Relaxed structures: Pnma ThSe2(001) on P63/mmc MoSe2(0001)

2 cells of ThSe2(001) on 7 of MoSe2(0001), with [1-10] along [5-4-10]; the film is strained by −0.4% and −1.2% in the plane and +0.9% along its normal. The learned potential PET-MAD placed the film on the substrate, for up to three pairs of terminations. DFT then relaxed up to 6 Å on each side of the interface, with the rest of the substrate held and the rest of the film rigid, and the same atoms of each slab alone.

The interface (28 Mo, 96 Se and 20 Th atoms), relaxed in r2SCAN+rVV10:
144
Lattice="-1.655 8.5995 0 -6.6199 -5.733 0 0 0 61.44" pbc="T T F"
Se -6.615 -1.911 6.69
Se -3.305 -1.911 6.69
Se -4.96 0.955 6.69
Se -1.65 0.955 6.69
Se -6.615 3.822 6.69
Se -3.305 3.822 6.69
Se -1.65 6.688 6.69
Mo -6.617 -3.823 8.345
Mo -4.962 -0.956 8.345
Mo -1.652 -0.956 8.345
Mo -6.617 1.91 8.345
Mo -3.307 1.91 8.345
Mo -4.962 4.777 8.345
Mo -1.652 4.777 8.345
Se -6.617 -1.912 9.994
Se -3.307 -1.912 9.994
Se -4.962 0.954 9.994
Se -1.653 0.954 9.994
Se -6.617 3.821 9.994
Se -3.308 3.821 9.994
Se -1.653 6.687 9.994
Se -6.62 -3.822 13.279
Se -4.965 -0.955 13.279
Se -1.655 -0.956 13.279
Se -6.62 1.911 13.279
Se -3.31 1.911 13.279
Se -4.965 4.777 13.279
Se -1.655 4.777 13.279
Mo -6.62 -1.911 14.938
Mo -3.31 -1.911 14.938
Mo -4.965 0.956 14.938
Mo -1.655 0.955 14.938
Mo -6.62 3.822 14.938
Mo -3.31 3.822 14.938
Mo -1.655 6.689 14.938
Se -6.62 -3.822 16.597
Se -4.965 -0.955 16.597
Se -1.655 -0.956 16.597
Se -6.62 1.911 16.597
Se -3.31 1.911 16.597
Se -4.965 4.777 16.597
Se -1.655 4.777 16.597
Se -6.62 -1.911 19.842
Se -3.31 -1.911 19.842
Se -4.965 0.956 19.842
Se -1.655 0.955 19.842
Se -6.62 3.822 19.842
Se -3.31 3.822 19.842
Se -1.655 6.689 19.842
Mo -6.62 -3.822 21.501
Mo -4.965 -0.955 21.501
Mo -1.655 -0.956 21.501
Mo -6.62 1.911 21.501
Mo -3.31 1.911 21.501
Mo -4.965 4.777 21.501
Mo -1.655 4.777 21.501
Se -6.62 -1.911 23.16
Se -3.31 -1.911 23.16
Se -4.965 0.956 23.16
Se -1.655 0.955 23.16
Se -6.62 3.822 23.16
Se -3.31 3.822 23.16
Se -1.655 6.689 23.16
Se -6.617 -3.783 26.364
Se -4.967 -0.938 26.38
Se -1.663 -0.935 26.368
Se -6.626 1.927 26.369
Se -3.333 1.949 26.356
Se -4.977 4.8 26.382
Se -1.667 4.802 26.375
Mo -6.633 -1.878 28.033
Mo -3.315 -1.89 28.038
Mo -4.968 0.972 28.024
Mo -1.669 0.999 27.989
Mo -6.634 3.833 28.03
Mo -3.321 3.846 28.035
Mo -1.659 6.709 28.03
Se -6.647 -3.791 29.677
Se -4.964 -0.944 29.708
Se -1.652 -0.881 29.661
Se -6.618 1.913 29.675
Se -3.314 1.929 29.671
Se -4.988 4.79 29.69
Se -1.669 4.805 29.7
Se -6.833 3.368 32.579
Se -3.547 6.181 32.566
Se -6.662 -0.204 33.11
Th -1.388 0.385 33.101
Se -3.34 2.652 33.133
Th -4.723 -2.443 33.15
Se -7.008 -3.191 34.702
Se -3.661 -0.3 34.703
Th -5.552 1.862 34.986
Th -2.246 4.727 34.994
Se -1.979 7.755 35.547
Se -5.295 4.894 35.567
Se -6.128 -0.827 37.042
Se -2.821 2.039 37.06
Th -6.379 -3.874 37.446
Th -3.069 -1.008 37.446
Se -6.109 2.493 37.913
Se -2.799 5.36 37.913
Se -4.195 -3.054 39.215
Se -0.885 -0.188 39.215
Th -7.233 0.447 39.684
Th -3.923 3.313 39.684
Se -4.179 0.271 40.069
Se -0.869 3.138 40.069
Se -6.661 3.136 41.642
Se -3.351 6.002 41.642
Th -4.75 -2.419 42.027
Th -1.44 0.448 42.027
Se -6.675 -0.188 42.495
Se -3.365 2.678 42.495
Se -6.935 -3.239 43.798
Se -3.625 -0.373 43.798
Th -5.55 1.859 44.265
Th -2.24 4.726 44.265
Se -5.293 4.904 44.651
Se -1.983 7.77 44.651
Se -6.123 -0.83 46.223
Se -2.813 2.037 46.223
Th -6.379 -3.874 46.609
Th -3.069 -1.008 46.609
Se -6.109 2.493 47.076
Se -2.799 5.36 47.076
Se -4.195 -3.054 48.379
Se -0.885 -0.188 48.379
Th -7.233 0.447 48.848
Th -3.923 3.313 48.848
Se -4.17 0.26 49.231
Se -0.86 3.126 49.231
Se -6.685 3.169 50.92
Se -3.375 6.035 50.92
Th -4.803 -2.351 51.236
Th -1.493 0.516 51.236
Se -6.654 -0.21 51.578
Se -3.344 2.657 51.578
Se -6.791 -3.395 53.216
Se -3.481 -0.528 53.216
Th -5.444 1.736 53.383
Th -2.134 4.602 53.383
Se -7.751 1.056 54.838
Se -4.441 3.922 54.838

The strained slab of Pnma ThSe2(001) alone (40 Se and 20 Th atoms), relaxed in r2SCAN+rVV10:
60
Lattice="-1.655 8.5995 0 -6.6199 -5.733 0 0 0 38.4" pbc="T T F"
Se -5.662 -4.688 7.75
Se -2.352 -1.822 7.75
Th -4.789 -2.352 9.035
Th -1.479 0.515 9.035
Se -6.762 -0.071 9.184
Se -3.452 2.796 9.184
Se -6.952 -3.201 10.763
Se -3.642 -0.334 10.763
Th -5.487 1.807 11.108
Th -2.177 4.673 11.108
Se -5.261 4.879 11.471
Se -1.951 7.746 11.471
Se -6.12 -0.82 13.112
Se -2.811 2.047 13.112
Th -6.363 -3.878 13.486
Th -3.053 -1.012 13.486
Se -6.092 2.489 13.954
Se -2.782 5.356 13.954
Se -4.179 -3.059 15.256
Se -0.869 -0.192 15.256
Th -7.217 0.443 15.725
Th -3.907 3.309 15.725
Se -4.162 0.267 16.11
Se -0.852 3.133 16.11
Se -6.645 3.132 17.682
Se -3.335 5.998 17.682
Th -4.733 -2.423 18.068
Th -1.423 0.444 18.068
Se -6.659 -0.193 18.536
Se -3.349 2.674 18.536
Se -6.919 -3.244 19.838
Se -3.609 -0.377 19.838
Th -5.534 1.855 20.305
Th -2.224 4.721 20.305
Se -5.277 4.9 20.691
Se -1.967 7.766 20.691
Se -6.107 -0.834 22.263
Se -2.797 2.033 22.263
Th -6.363 -3.878 22.65
Th -3.053 -1.012 22.65
Se -6.092 2.489 23.117
Se -2.782 5.356 23.117
Se -4.179 -3.059 24.419
Se -0.869 -0.192 24.419
Th -7.217 0.443 24.888
Th -3.907 3.309 24.888
Se -4.154 0.256 25.271
Se -0.844 3.122 25.271
Se -6.668 3.164 26.96
Se -3.358 6.031 26.96
Th -4.786 -2.355 27.277
Th -1.476 0.512 27.277
Se -6.637 -0.214 27.618
Se -3.327 2.653 27.618
Se -6.775 -3.399 29.257
Se -3.465 -0.532 29.257
Th -5.427 1.731 29.423
Th -2.117 4.598 29.423
Se -7.734 1.052 30.879
Se -4.424 3.918 30.879
